Relaxed structures from a DFT study of the reaction Cl* + H* → HCl(g) (recombinative desorption; both atoms leave one Ge atom) with both atoms from the first of two neighbouring top atoms that aren't dimerised (GeH-Cl and GeH-H) on otherwise H-covered Si(001)-2×1

They can include metastable forms and reference structures, such as a clean host or a free molecule. Learned potentials proposed many of the starting structures, and made any amorphous part.

A slab (ClGe2H49Si110), relaxed in r2SCAN+rVV10 with the first 64 atoms held:
162
Lattice="15.3748 0 0 0 15.3748 0 0 0 25" pbc="T T F"
H 1.922 0.789 6
H 5.766 0.789 6
H 9.609 0.789 6
H 13.453 0.789 6
H 1.922 3.055 6
H 5.766 3.055 6
H 9.609 3.055 6
H 13.453 3.055 6
H 1.922 4.633 6
H 5.766 4.633 6
H 9.609 4.633 6
H 13.453 4.633 6
H 1.922 6.899 6
H 5.766 6.899 6
H 9.609 6.899 6
H 13.453 6.899 6
H 1.922 8.476 6
H 5.766 8.476 6
H 9.609 8.476 6
H 13.453 8.476 6
H 1.922 10.742 6
H 5.766 10.742 6
H 9.609 10.742 6
H 13.453 10.742 6
H 1.922 12.32 6
H 5.766 12.32 6
H 9.609 12.32 6
H 13.453 12.32 6
H 1.922 14.586 6
H 5.766 14.586 6
H 9.609 14.586 6
H 13.453 14.586 6
Si 1.922 1.922 6.968
Si 5.766 1.922 6.968
Si 9.609 1.922 6.968
Si 13.453 1.922 6.968
Si 1.922 5.766 6.968
Si 5.766 5.766 6.968
Si 9.609 5.766 6.968
Si 13.453 5.766 6.968
Si 1.922 9.609 6.968
Si 5.766 9.609 6.968
Si 9.609 9.609 6.968
Si 13.453 9.609 6.968
Si 1.922 13.453 6.968
Si 5.766 13.453 6.968
Si 9.609 13.453 6.968
Si 13.453 13.453 6.968
Si 0 1.922 8.327
Si 3.844 1.922 8.327
Si 7.687 1.922 8.327
Si 11.531 1.922 8.327
Si 0 5.766 8.327
Si 3.844 5.766 8.327
Si 7.687 5.766 8.327
Si 11.531 5.766 8.327
Si 0 9.609 8.327
Si 3.844 9.609 8.327
Si 7.687 9.609 8.327
Si 11.531 9.609 8.327
Si 0 13.453 8.327
Si 3.844 13.453 8.327
Si 7.687 13.453 8.327
Si 11.531 13.453 8.327
Si 3.878 0 9.685
Si 7.654 0 9.684
Si 11.565 0 9.683
Si 15.342 0 9.684
Si 3.869 3.839 9.674
Si 7.667 3.847 9.692
Si 11.552 3.847 9.692
Si 15.348 3.839 9.674
Si 3.877 7.687 9.686
Si 7.653 7.687 9.687
Si 11.565 7.687 9.687
Si 15.342 7.687 9.683
Si 3.869 11.536 9.674
Si 7.667 11.527 9.692
Si 11.552 11.527 9.692
Si 15.348 11.536 9.674
Si 1.923 0 10.957
Si 9.61 0 10.957
Si 1.921 3.841 10.955
Si 9.609 3.877 11.004
Si 1.921 7.687 10.958
Si 9.607 7.687 10.964
Si 1.921 11.534 10.955
Si 9.609 11.498 11.005
Si 5.767 0 11.129
Si 13.454 0 11.125
Si 5.756 3.824 11.1
Si 13.462 3.826 11.101
Si 5.766 7.687 11.131
Si 13.455 7.687 11.126
Si 13.462 11.549 11.1
Si 5.756 11.55 11.101
Si 1.922 1.921 12.273
Si 9.611 1.924 12.277
Si 1.919 5.762 12.27
Si 9.616 5.82 12.345
Si 1.919 9.612 12.27
Si 9.616 9.555 12.345
Si 1.923 13.453 12.273
Si 9.612 13.451 12.277
Si 5.765 1.921 12.529
Si 13.455 1.921 12.524
Si 5.746 5.73 12.495
Si 13.468 5.733 12.491
Si 5.746 9.644 12.496
Si 13.468 9.642 12.49
Si 5.765 13.453 12.529
Si 13.455 13.454 12.524
Si 0.11 1.922 13.766
Si 3.733 1.922 13.768
Si 7.8 1.917 13.77
Si 11.424 1.917 13.767
Si 7.751 5.704 13.772
Si 11.48 5.738 13.772
Si 0.104 5.759 13.757
Si 3.73 5.76 13.761
Si 0.104 9.615 13.756
Si 3.73 9.614 13.761
Si 11.48 9.637 13.771
Si 7.751 9.67 13.773
Si 0.11 13.453 13.766
Si 3.733 13.451 13.768
Si 7.8 13.457 13.77
Si 11.425 13.458 13.768
Si 0.717 0 14.985
Si 3.126 0 14.986
Si 8.408 0 14.991
Si 10.817 0 14.989
Si 0.715 3.844 14.986
Si 3.123 3.844 14.987
Si 8.414 3.819 15.016
Si 10.827 3.832 14.997
Si 0.707 7.687 14.967
Si 3.111 7.687 14.97
Ge 7.357 7.687 15.049
Si 0.715 11.53 14.984
Si 3.123 11.53 14.987
Si 10.827 11.542 14.997
Si 8.414 11.556 15.016
Ge 11.648 7.688 15.129
H 5.844 7.687 15.34
H 13.054 7.688 15.746
H 10.638 7.688 16.269
H 0.181 -0.001 16.378
H 3.661 0 16.38
H 7.87 -0.001 16.383
H 11.355 0.001 16.382
H 0.175 3.845 16.378
H 3.66 3.847 16.379
H 7.874 3.817 16.406
H 11.362 3.824 16.39
H 0.189 7.687 16.366
H 3.616 7.687 16.374
H 0.176 11.528 16.376
H 3.66 11.527 16.38
H 7.875 11.559 16.406
H 11.363 11.55 16.39
Cl 8.148 7.685 17.087

A slab (Ge2H48Si110), relaxed in r2SCAN+rVV10 with the first 64 atoms held:
160
Lattice="15.3748 0 0 0 15.3748 0 0 0 25" pbc="T T F"
H 1.922 0.789 6
H 5.766 0.789 6
H 9.609 0.789 6
H 13.453 0.789 6
H 1.922 3.055 6
H 5.766 3.055 6
H 9.609 3.055 6
H 13.453 3.055 6
H 1.922 4.633 6
H 5.766 4.633 6
H 9.609 4.633 6
H 13.453 4.633 6
H 1.922 6.899 6
H 5.766 6.899 6
H 9.609 6.899 6
H 13.453 6.899 6
H 1.922 8.476 6
H 5.766 8.476 6
H 9.609 8.476 6
H 13.453 8.476 6
H 1.922 10.742 6
H 5.766 10.742 6
H 9.609 10.742 6
H 13.453 10.742 6
H 1.922 12.32 6
H 5.766 12.32 6
H 9.609 12.32 6
H 13.453 12.32 6
H 1.922 14.586 6
H 5.766 14.586 6
H 9.609 14.586 6
H 13.453 14.586 6
Si 1.922 1.922 6.968
Si 5.766 1.922 6.968
Si 9.609 1.922 6.968
Si 13.453 1.922 6.968
Si 1.922 5.766 6.968
Si 5.766 5.766 6.968
Si 9.609 5.766 6.968
Si 13.453 5.766 6.968
Si 1.922 9.609 6.968
Si 5.766 9.609 6.968
Si 9.609 9.609 6.968
Si 13.453 9.609 6.968
Si 1.922 13.453 6.968
Si 5.766 13.453 6.968
Si 9.609 13.453 6.968
Si 13.453 13.453 6.968
Si 0 1.922 8.327
Si 3.844 1.922 8.327
Si 7.687 1.922 8.327
Si 11.531 1.922 8.327
Si 0 5.766 8.327
Si 3.844 5.766 8.327
Si 7.687 5.766 8.327
Si 11.531 5.766 8.327
Si 0 9.609 8.327
Si 3.844 9.609 8.327
Si 7.687 9.609 8.327
Si 11.531 9.609 8.327
Si 0 13.453 8.327
Si 3.844 13.453 8.327
Si 7.687 13.453 8.327
Si 11.531 13.453 8.327
Si 3.876 0 9.683
Si 7.652 0 9.682
Si 11.563 0 9.684
Si 15.341 0 9.685
Si 3.877 3.843 9.682
Si 7.658 3.845 9.687
Si 11.556 3.846 9.689
Si 15.346 3.842 9.68
Si 3.88 7.687 9.684
Si 7.653 7.687 9.685
Si 11.565 7.687 9.681
Si 15.345 7.687 9.684
Si 3.877 11.532 9.682
Si 7.657 11.53 9.687
Si 11.555 11.529 9.688
Si 15.346 11.533 9.68
Si 1.922 0 10.958
Si 9.607 0 10.955
Si 1.924 3.842 10.956
Si 9.605 3.859 10.979
Si 1.925 7.687 10.957
Si 9.613 7.687 10.955
Si 1.923 11.533 10.957
Si 9.605 11.516 10.979
Si 5.764 0 11.124
Si 13.452 0 11.126
Si 5.765 3.842 11.123
Si 13.456 3.832 11.114
Si 5.766 7.687 11.129
Si 13.452 7.687 11.123
Si 5.765 11.533 11.123
Si 13.456 11.543 11.113
Si 1.922 1.921 12.274
Si 9.603 1.922 12.273
Si 1.926 5.764 12.271
Si 9.588 5.794 12.3
Si 1.926 9.61 12.271
Si 9.587 9.581 12.3
Si 1.922 13.453 12.274
Si 9.603 13.453 12.273
Si 5.766 1.921 12.525
Si 13.451 1.92 12.53
Si 5.776 5.759 12.523
Si 13.471 5.753 12.508
Si 5.776 9.615 12.523
Si 13.47 9.622 12.507
Si 5.765 13.454 12.525
Si 13.451 13.454 12.53
Si 11.437 5.698 13.739
Si 11.437 9.677 13.739
Si 0.109 1.921 13.767
Si 3.735 1.921 13.766
Si 7.793 1.922 13.768
Si 11.415 1.913 13.765
Si 0.115 5.762 13.765
Si 3.742 5.763 13.76
Si 7.783 5.819 13.801
Si 0.115 9.613 13.765
Si 3.741 9.611 13.76
Si 7.783 9.556 13.801
Si 0.109 13.453 13.768
Si 3.735 13.453 13.766
Si 7.793 13.453 13.768
Si 11.415 13.462 13.765
Si 0.718 0 14.987
Si 3.127 0 14.986
Si 8.397 0 14.987
Si 10.805 0 14.99
Si 0.722 3.842 14.987
Si 3.13 3.845 14.985
Si 10.791 3.819 14.995
Si 8.38 3.857 14.974
Si 0.721 7.687 14.98
Si 3.132 7.687 14.978
Ge 11.198 7.687 15.018
Si 0.722 11.533 14.987
Si 3.13 11.53 14.984
Si 8.38 11.518 14.974
Si 10.79 11.556 14.995
Ge 7.841 7.687 15.396
H 9.633 7.686 15.585
H 0.182 -0.001 16.381
H 3.661 0.001 16.38
H 7.864 0 16.382
H 11.347 0 16.381
H 0.184 3.846 16.38
H 3.665 3.846 16.378
H 7.864 3.837 16.376
H 11.343 3.839 16.382
H 0.184 7.687 16.374
H 3.665 7.688 16.373
H 11.892 7.688 16.39
H 0.185 11.527 16.38
H 3.665 11.529 16.378
H 7.864 11.538 16.376
H 11.342 11.536 16.382
